Relaxed crystal structures

Al2N3H3 (Cmc21), relaxed in r2SCAN:
{"group": "Cmc2_1", "cell": {"a": 9.902, "b": 5.511, "c": 5.177}, "sites": [["Al", "8b", 0.1641, 0.3303, 0], ["N", "8b", 0.1882, 0.3506, 0.3659], ["N", "4a", 0, 0.1966, 0.9282], ["H", "8b", 0.1078, 0.252, 0.433], ["H", "4a", 0, 0.0819, 0.7733]]}

Al6O3N4 (P63/mmc), relaxed in r2SCAN:
{"group": "P6_3/mmc", "cell": {"a": 3.102, "c": 30.844}, "sites": [["Al", "2a", 0, 0, 0], ["Al", "2c", "1/3", "2/3", 0.25], ["Al", "4e", 0, 0, 0.1693], ["Al", "4f", "1/3", "2/3", 0.0906], ["O", "2b", 0, 0, 0.25], ["O", "4f", "1/3", "2/3", 0.0295], ["N", "4e", 0, 0, 0.1051], ["N", "4f", "1/3", "2/3", 0.1845]]}

ScAl2N3 (Pmn21), relaxed in r2SCAN:
{"group": "Pmn2_1", "cell": {"a": 3.114, "b": 8.638, "c": 4.909}, "sites": [["Sc", "2a", 0, 0.0991, 0.49], ["Al", "2a", 0, 0.7627, 0.5224], ["Al", "2a", 0, 0.5502, 0.0219], ["N", "2a", 0, 0.1088, 0.9441], ["N", "2a", 0, 0.7533, 0.9048], ["N", "2a", 0, 0.557, 0.4062]]}

ScAl14N15 (Cmc21), relaxed in r2SCAN:
{"group": "Cmc2_1", "cell": {"a": 47.266, "b": 5.415, "c": 4.981}, "sites": [["Sc", "4a", 0, 0.1833, 0.483], ["N", "4a", 0, 0.1982, 0.9178], ["Al", "8b", 0.0367, 0.3345, 0.0009], ["N", "8b", 0.0383, 0.3401, 0.378], ["Al", "8b", 0.0699, 0.1675, 0.5], ["N", "8b", 0.0692, 0.1636, 0.8812], ["Al", "8b", 0.1023, 0.3332, 0], ["N", "8b", 0.1026, 0.3345, 0.3819], ["Al", "8b", 0.1353, 0.1666, 0.5001], ["N", "8b", 0.1351, 0.1657, 0.882], ["Al", "8b", 0.168, 0.3335, 0.0001], ["N", "8b", 0.1681, 0.3342, 0.382], ["Al", "8b", 0.2008, 0.1665, 0.5001], ["N", "8b", 0.2008, 0.1659, 0.882], ["Al", "8b", 0.2336, 0.3336, 0.0001], ["N", "8b", 0.2336, 0.3341, 0.382]]}

Al7BN8 (P3m1), relaxed in r2SCAN:
{"group": "P3m1", "cell": {"a": 6.099, "c": 4.866}, "sites": [["B", "1a", 0, 0, 0.985], ["Al", "3d", 0.5009, 0.4991, -0.0219], ["Al", "3d", 0.162, 0.838, 0.4743], ["Al", "1c", "2/3", "1/3", 0.4795], ["N", "1a", 0, 0, 0.3134], ["N", "3d", 0.499, 0.501, 0.3645], ["N", "3d", 0.1505, 0.8495, 0.8669], ["N", "1c", "2/3", "1/3", 0.8621]]}

Al15BN16 (P3m1), relaxed in r2SCAN:
{"group": "P3m1", "cell": {"a": 6.156, "c": 9.855}, "sites": [["B", "1a", 0, 0, 0.0067], ["Al", "3d", 0.5023, 0.4977, 0.001], ["Al", "3d", 0.1654, 0.8346, 0.244], ["Al", "1c", "2/3", "1/3", 0.2521], ["N", "1a", 0, 0, 0.1703], ["N", "3d", 0.5009, 0.4991, 0.1909], ["N", "3d", 0.1657, 0.8343, 0.4371], ["N", "1c", "2/3", "1/3", 0.4437], ["Al", "1a", 0, 0, 0.4994], ["Al", "3d", 0.4989, 0.5011, 0.5], ["Al", "3d", 0.1634, 0.8366, 0.755], ["Al", "1c", "2/3", "1/3", 0.7496], ["N", "1a", 0, 0, 0.6888], ["N", "3d", 0.4983, 0.5017, 0.6938], ["N", "3d", 0.1518, 0.8482, 0.9489], ["N", "1c", "2/3", "1/3", 0.9397]]}

ScAl3N4 (Pmn21), relaxed in PBEsol:
{"group": "Pmn2_1", "cell": {"a": 6.451, "b": 5.581, "c": 5.01}, "sites": [["Sc", "2a", 0, 0.8366, 0.992], ["Al", "4b", 0.2504, 0.3376, 0.0062], ["Al", "2a", 0.5, 0.8217, 0.0067], ["N", "4b", 0.2655, 0.6563, 0.8838], ["N", "2a", 0, 0.1952, 0.885], ["N", "2a", 0.5, 0.1588, 0.9212]]}
